Relaxed structures from a DFT study of W(NtBu)2(NMe2)2 adsorbed on TiN(111), with a full layer of NH in the places of the next N

They can include metastable forms and reference structures, such as a clean host or a free molecule. Learned potentials proposed many of the starting structures, and made any amorphous part.

The free adsorbate (C12H30N4W), relaxed in r2SCAN+rVV10:
47
C12H30N4W
W 0.644 0.099 0.286
C -2.446 1.533 -1.465
C -1.49 2.301 -0.549
C -2.242 2.792 0.694
C -0.896 3.497 -1.304
N -0.411 1.455 -0.126
H -2.88 0.687 -0.932
H -1.908 1.151 -2.335
H -3.255 2.182 -1.81
H -1.57 3.345 1.351
H -3.068 3.449 0.409
H -2.645 1.943 1.249
H -0.349 3.154 -2.183
H -0.207 4.046 -0.66
H -1.686 4.178 -1.629
C -2.095 -2.233 -0.932
C -0.71 -2.674 -0.453
C -0.851 -3.618 0.747
C 0.032 -3.387 -1.59
N 0.065 -1.537 -0.046
H -2.622 -1.713 -0.13
H -2.002 -1.552 -1.779
H -2.691 -3.096 -1.24
H 0.133 -3.941 1.093
H -1.356 -3.109 1.57
H -1.43 -4.503 0.474
H 0.159 -2.711 -2.438
H -0.526 -4.265 -1.923
H 1.019 -3.709 -1.255
C 3.188 -0.742 -1.113
N 2.297 0.343 -0.746
C 2.781 1.621 -1.231
H 4.183 -0.603 -0.669
H 2.789 -1.696 -0.774
H 3.317 -0.786 -2.204
H 3.759 1.865 -0.793
H 2.082 2.416 -0.979
H 2.906 1.6 -2.323
C 0.974 1.435 2.973
N 0.965 0.194 2.222
C 1.226 -0.95 3.075
H 0.748 2.278 2.323
H 1.955 1.608 3.436
H 0.228 1.407 3.779
H 1.173 -1.873 2.503
H 0.49 -1.001 3.89
H 2.221 -0.881 3.536

A slab (C12H49N80O19Ti76W), relaxed in rev-vdW-DF2 with the first 76 atoms held:
237
Lattice="13.0385 0 0 -6.5193 11.2917 0 0 0 34.0476" pbc="T T F"
O 1.715 0.198 5.007
O 6.863 0.792 5.007
O 12.009 1.387 5.007
O 4.118 1.981 5.007
O 9.264 2.576 5.007
O 1.373 3.169 5.007
O 6.519 3.764 5.007
O -1.373 4.358 5.007
O 3.774 4.953 5.007
O 8.921 5.547 5.007
O 1.029 6.142 5.007
O 6.177 6.735 5.007
O -1.715 7.329 5.007
O 3.431 7.924 5.007
O -4.46 8.518 5.007
O 0.686 9.113 5.007
O 5.833 9.707 5.007
O -2.059 10.301 5.007
O 3.088 10.895 5.007
Ti 3.431 0.397 5.958
Ti 8.578 0.99 5.958
Ti 0.686 1.585 5.958
Ti 5.833 2.179 5.958
Ti 10.979 2.773 5.958
Ti 3.088 3.368 5.958
Ti 8.234 3.962 5.958
Ti 0.344 4.556 5.958
Ti 5.49 5.15 5.958
Ti -2.401 5.745 5.958
Ti 2.745 6.339 5.958
Ti 7.892 6.934 5.958
Ti 0 7.527 5.958
Ti 5.147 8.122 5.958
Ti -2.745 8.716 5.958
Ti 2.401 9.311 5.958
Ti -5.49 9.905 5.958
Ti -0.344 10.5 5.958
Ti 4.804 11.094 5.958
N 0 0 7.18
N 5.147 0.595 7.18
N 10.293 1.189 7.18
N 2.401 1.782 7.18
N 7.549 2.377 7.18
N -0.344 2.971 7.18
N 4.804 3.566 7.18
N 9.951 4.16 7.18
N 2.059 4.755 7.18
N 7.205 5.348 7.18
N -0.686 5.943 7.18
N 4.46 6.537 7.18
N -3.431 7.132 7.18
N 1.715 7.726 7.18
N 6.863 8.321 7.18
N -1.029 8.915 7.18
N 4.118 9.508 7.18
N -3.774 10.103 7.18
N 1.373 10.697 7.18
Ti 1.715 0.198 8.401
Ti 6.863 0.792 8.401
Ti 12.009 1.387 8.401
Ti 4.118 1.981 8.401
Ti 9.264 2.576 8.401
Ti 1.373 3.169 8.401
Ti 6.519 3.764 8.401
Ti -1.373 4.358 8.401
Ti 3.774 4.953 8.401
Ti 8.921 5.547 8.401
Ti 1.029 6.142 8.401
Ti 6.177 6.735 8.401
Ti -1.715 7.329 8.401
Ti 3.431 7.924 8.401
Ti -4.46 8.518 8.401
Ti 0.686 9.113 8.401
Ti 5.833 9.707 8.401
Ti -2.059 10.301 8.401
Ti 3.088 10.895 8.401
N 3.432 0.396 9.623
N 8.578 0.99 9.623
N 0.687 1.585 9.623
N 5.833 2.179 9.623
N 10.981 2.773 9.622
N 3.088 3.368 9.623
N 8.235 3.962 9.622
N 0.344 4.556 9.623
N 5.491 5.151 9.622
N -2.401 5.745 9.623
N 2.745 6.339 9.623
N 7.892 6.934 9.623
N 0.001 7.528 9.624
N 5.147 8.122 9.623
N -2.744 8.717 9.623
N 2.402 9.311 9.623
N -5.489 9.905 9.622
N -0.342 10.5 9.624
N 4.804 11.094 9.622
Ti 0.001 0.001 10.846
Ti 5.148 0.595 10.849
Ti 10.295 1.187 10.846
Ti 2.404 1.783 10.846
Ti 7.549 2.377 10.846
Ti -0.341 2.972 10.849
Ti 4.805 3.566 10.847
Ti 9.952 4.159 10.848
Ti 2.06 4.755 10.85
Ti 7.207 5.349 10.848
Ti -0.683 5.942 10.849
Ti 4.462 6.537 10.845
Ti -3.431 7.132 10.846
Ti 6.864 8.32 10.849
Ti -1.026 8.916 10.849
Ti 4.12 9.51 10.846
Ti -3.773 10.104 10.849
Ti 1.373 10.697 10.85
Ti 1.717 7.726 10.851
N 1.716 0.198 12.065
N 6.863 0.792 12.068
N 12.01 1.386 12.066
N 4.118 1.981 12.066
N 9.264 2.574 12.064
N 1.373 3.17 12.067
N 6.519 3.763 12.065
N -1.37 4.357 12.068
N 3.776 4.952 12.066
N 8.921 5.548 12.066
N 1.029 6.14 12.07
N 6.177 6.735 12.067
N -1.714 7.33 12.065
N 3.433 7.924 12.064
N -4.46 8.517 12.067
N 0.686 9.113 12.07
N 5.833 9.707 12.066
N -2.056 10.301 12.068
N 3.089 10.896 12.066
Ti 3.434 0.397 13.296
Ti 8.58 0.995 13.297
Ti 0.69 1.582 13.297
Ti 5.835 2.18 13.296
Ti 10.984 2.772 13.296
Ti 3.091 3.364 13.295
Ti 8.233 3.963 13.294
Ti 0.343 4.558 13.309
Ti 5.489 5.151 13.297
Ti -2.401 5.742 13.292
Ti 2.747 6.335 13.295
Ti 7.894 6.933 13.305
Ti 0.004 7.528 13.305
Ti 5.144 8.121 13.297
Ti -2.746 8.718 13.295
Ti 2.403 9.316 13.295
Ti -5.492 9.903 13.296
Ti -0.343 10.498 13.309
Ti 4.805 11.093 13.297
N 5.147 0.595 14.383
N 10.295 1.19 14.382
N 2.403 1.781 14.382
N 7.551 2.379 14.382
N -0.342 2.969 14.382
N 4.804 3.565 14.38
N 9.949 4.159 14.365
N 2.061 4.752 14.382
N 7.206 5.348 14.38
N -0.689 5.944 14.386
N 4.46 6.537 14.383
N -3.427 7.13 14.38
N 1.721 7.726 14.371
N 6.861 8.319 14.379
N -1.032 8.911 14.387
N 4.117 9.508 14.382
N -3.776 10.102 14.368
N 1.375 10.699 14.382
N -6.517 11.29 14.382
H 5.148 0.612 15.407
H 10.304 1.181 15.406
H 2.412 1.784 15.406
H 7.545 2.376 15.406
H -0.33 2.944 15.405
H 4.807 3.564 15.405
H 9.93 4.13 15.385
H 2.082 4.73 15.406
H 7.201 5.344 15.404
H -0.721 5.968 15.41
H 4.468 6.534 15.407
H -3.378 7.122 15.402
H 1.788 7.735 15.391
H 6.856 8.315 15.403
H -1.057 8.88 15.41
H 4.123 9.508 15.406
H -3.796 10.122 15.389
H 1.389 10.72 15.406
H 6.518 11.29 15.406
H 1.075 6.387 16.808
H 0.747 8.871 16.819
H -1.619 4.149 16.904
H 9.226 5.548 16.916
H -4.144 8.47 16.864
H -2.419 10.397 16.995
H 10.471 2.723 17.42
H -5.425 9.571 17.445
H 2.785 0.19 17.534
H 8.324 4.101 17.451
C -2.01 3.605 17.778
C 8.905 4.972 17.797
C -4.629 8.878 17.764
C 0.988 6.417 17.912
C 0.666 8.811 17.923
C -2.964 10.771 17.876
H 0.578 5.457 18.25
H 2.011 6.523 18.325
N 0.137 7.519 18.34
H 7.951 8.045 18.317
H 1.679 8.978 18.341
H 0.014 9.625 18.264
H -1.156 3.258 18.379
H 8.25 5.612 18.406
H 4.268 0.018 18.518
C 10.123 4.523 18.621
C -3.601 9.6 18.65
N -2.137 5.663 19.027
N -2.548 8.699 19.039
W -1.519 7.292 19.391
H 9.059 2.885 19.597
H -5.096 10.836 19.652
C 9.648 3.772 19.878
C -4.293 10.132 19.918
H 10.51 3.443 20.477
H 9.023 4.428 20.5
H -4.728 9.3 20.49
H -3.57 10.654 20.561
N -1.161 7.332 21.331
H -0.878 5.25 21.512
H -1.443 9.412 21.53
C -0.837 6.157 22.127
C -1.161 8.544 22.137
H 0.177 6.239 22.563
H -0.161 8.732 22.574
H -1.55 6.045 22.967
H -1.877 8.455 22.978

A slab (C12H49N80O19Ti76W), relaxed in vdW-DF2 with the first 76 atoms held:
237
Lattice="13.3432 0 0 -6.6716 11.5556 0 0 0 34.8432" pbc="T T F"
O 1.756 0.203 5.124
O 7.023 0.811 5.124
O 12.289 1.419 5.124
O 4.214 2.027 5.124
O 9.48 2.636 5.124
O 1.405 3.243 5.124
O 6.671 3.852 5.124
O -1.405 4.46 5.124
O 3.862 5.069 5.124
O 9.13 5.676 5.124
O 1.054 6.285 5.124
O 6.321 6.893 5.124
O -1.756 7.5 5.124
O 3.511 8.109 5.124
O -4.564 8.717 5.124
O 0.702 9.326 5.124
O 5.97 9.933 5.124
O -2.107 10.542 5.124
O 3.16 11.15 5.124
Ti 3.511 0.406 6.098
Ti 8.778 1.014 6.098
Ti 0.702 1.622 6.098
Ti 5.97 2.23 6.098
Ti 11.236 2.838 6.098
Ti 3.16 3.446 6.098
Ti 8.427 4.055 6.098
Ti 0.351 4.663 6.098
Ti 5.618 5.271 6.098
Ti -2.457 5.879 6.098
Ti 2.809 6.487 6.098
Ti 8.076 7.096 6.098
Ti 0 7.703 6.098
Ti 5.267 8.312 6.098
Ti -2.809 8.92 6.098
Ti 2.458 9.529 6.098
Ti -5.618 10.136 6.098
Ti -0.352 10.745 6.098
Ti 4.916 11.353 6.098
N 0 0 7.348
N 5.268 0.609 7.348
N 10.534 1.216 7.348
N 2.458 1.824 7.348
N 7.725 2.433 7.348
N -0.352 3.041 7.348
N 4.916 3.649 7.348
N 10.183 4.257 7.348
N 2.107 4.866 7.348
N 7.373 5.473 7.348
N -0.702 6.082 7.348
N 4.564 6.69 7.348
N -3.511 7.299 7.348
N 1.756 7.906 7.348
N 7.023 8.515 7.348
N -1.054 9.123 7.348
N 4.214 9.73 7.348
N -3.862 10.339 7.348
N 1.405 10.947 7.348
Ti 1.756 0.203 8.597
Ti 7.023 0.811 8.597
Ti 12.289 1.419 8.597
Ti 4.214 2.027 8.597
Ti 9.48 2.636 8.597
Ti 1.405 3.243 8.597
Ti 6.671 3.852 8.597
Ti -1.405 4.46 8.597
Ti 3.862 5.069 8.597
Ti 9.13 5.676 8.597
Ti 1.054 6.285 8.597
Ti 6.321 6.893 8.597
Ti -1.756 7.5 8.597
Ti 3.511 8.109 8.597
Ti -4.564 8.717 8.597
Ti 0.702 9.326 8.597
Ti 5.97 9.933 8.597
Ti -2.107 10.542 8.597
Ti 3.16 11.15 8.597
N 3.512 0.406 9.847
N 8.779 1.014 9.847
N 0.703 1.622 9.847
N 5.97 2.23 9.847
N 11.237 2.838 9.847
N 3.16 3.447 9.847
N 8.427 4.055 9.846
N 0.352 4.662 9.847
N 5.619 5.271 9.847
N -2.457 5.879 9.847
N 2.809 6.487 9.847
N 8.076 7.096 9.847
N 0.001 7.704 9.848
N 5.267 8.312 9.847
N -2.808 8.92 9.847
N 2.458 9.528 9.847
N -5.618 10.136 9.846
N -0.351 10.745 9.848
N 4.916 11.353 9.847
Ti 0 0.002 11.1
Ti 5.268 0.609 11.102
Ti 10.534 1.215 11.1
Ti 2.459 1.825 11.099
Ti 7.726 2.433 11.098
Ti -0.349 3.042 11.102
Ti 4.917 3.65 11.101
Ti 10.184 4.256 11.101
Ti 2.108 4.866 11.103
Ti 7.375 5.474 11.101
Ti -0.699 6.081 11.101
Ti 4.566 6.69 11.098
Ti -3.511 7.298 11.099
Ti 1.758 7.907 11.102
Ti 7.024 8.514 11.101
Ti -1.051 9.124 11.101
Ti 4.217 9.732 11.099
Ti -3.862 10.34 11.101
Ti 1.405 10.947 11.103
N 1.755 0.204 12.344
N 7.023 0.811 12.347
N 12.29 1.419 12.345
N 4.214 2.027 12.345
N 9.48 2.634 12.344
N 1.405 3.243 12.347
N 6.672 3.851 12.345
N -1.402 4.46 12.346
N 3.864 5.068 12.345
N 9.129 5.678 12.345
N 1.053 6.284 12.348
N 6.321 6.893 12.346
N -1.754 7.501 12.343
N 3.514 8.109 12.343
N -4.565 8.716 12.345
N 0.702 9.326 12.348
N 5.969 9.934 12.345
N -2.105 10.542 12.346
N 3.162 11.15 12.346
Ti 3.514 0.406 13.611
Ti 8.78 1.018 13.614
Ti 0.706 1.62 13.614
Ti 5.972 2.232 13.613
Ti 11.24 2.837 13.612
Ti 3.162 3.443 13.612
Ti 8.426 4.056 13.61
Ti 0.351 4.664 13.624
Ti 5.617 5.272 13.614
Ti -2.458 5.878 13.609
Ti 2.811 6.483 13.61
Ti 8.078 7.096 13.62
Ti 0.004 7.704 13.617
Ti 5.265 8.311 13.614
Ti -2.809 8.922 13.61
Ti 2.459 9.533 13.61
Ti -5.62 10.135 13.611
Ti -0.351 10.743 13.624
Ti 4.917 11.353 13.614
N 5.268 0.609 14.696
N 10.536 1.218 14.696
N 2.46 1.822 14.697
N 7.727 2.435 14.696
N -0.35 3.039 14.696
N 4.917 3.648 14.695
N 10.182 4.256 14.68
N 2.109 4.864 14.696
N 7.375 5.473 14.694
N -0.705 6.083 14.699
N 4.564 6.69 14.696
N -3.508 7.298 14.693
N 1.761 7.907 14.684
N 7.023 8.514 14.695
N -1.055 9.12 14.699
N 4.213 9.73 14.696
N -3.864 10.339 14.68
N 1.407 10.948 14.696
N -6.67 11.554 14.696
H 5.268 0.623 15.715
H 10.542 1.217 15.716
H 2.465 1.824 15.717
H 7.724 2.435 15.716
H -0.347 3.025 15.716
H 4.919 3.648 15.714
H 10.172 4.239 15.696
H 2.124 4.85 15.715
H 7.372 5.471 15.714
H -0.728 6.1 15.719
H 4.569 6.688 15.716
H -3.479 7.302 15.711
H 1.807 7.912 15.7
H 7.02 8.515 15.714
H -1.069 9.094 15.719
H 4.216 9.73 15.716
H -3.879 10.35 15.696
H 1.417 10.961 15.716
H 6.672 11.552 15.716
H 1.085 6.529 17.194
H 0.815 9.055 17.222
H -1.702 4.271 17.34
H 9.496 5.775 17.284
H -4.178 8.705 17.311
H -2.375 10.602 17.316
H 3.048 0.193 17.844
H 8.526 4.398 17.842
H 10.631 2.912 17.874
H -5.396 9.876 17.857
C -2.125 3.771 18.215
C 9.139 5.245 18.17
C -4.626 9.172 18.192
C -2.878 11.025 18.189
C 1.012 6.554 18.29
C 0.764 8.985 18.318
H 0.579 5.614 18.627
H 8.511 5.927 18.748
H 2.033 6.629 18.691
N 0.188 7.693 18.739
H 1.785 9.103 18.709
H 0.157 9.811 18.685
H 4.538 0 18.789
H -1.3 3.405 18.832
H 8.24 8.391 18.788
C 10.335 4.757 19.03
C -3.544 9.9 19.031
N -2.178 5.883 19.429
N -2.504 8.968 19.439
W -1.509 7.512 19.798
H 9.188 3.189 20.042
H -4.968 11.232 20.027
C 9.805 4.051 20.308
C -4.192 10.512 20.302
H 10.637 3.704 20.925
H 9.202 4.743 20.9
H -4.643 9.727 20.912
H -3.44 11.027 20.904
N -1.153 7.543 21.774
H -0.891 5.451 21.961
H -1.403 9.633 22
C -0.853 6.346 22.579
C -1.147 8.763 22.601
H 0.148 6.416 23.028
H -0.158 8.928 23.05
H -1.579 6.238 23.397
H -1.874 8.677 23.421
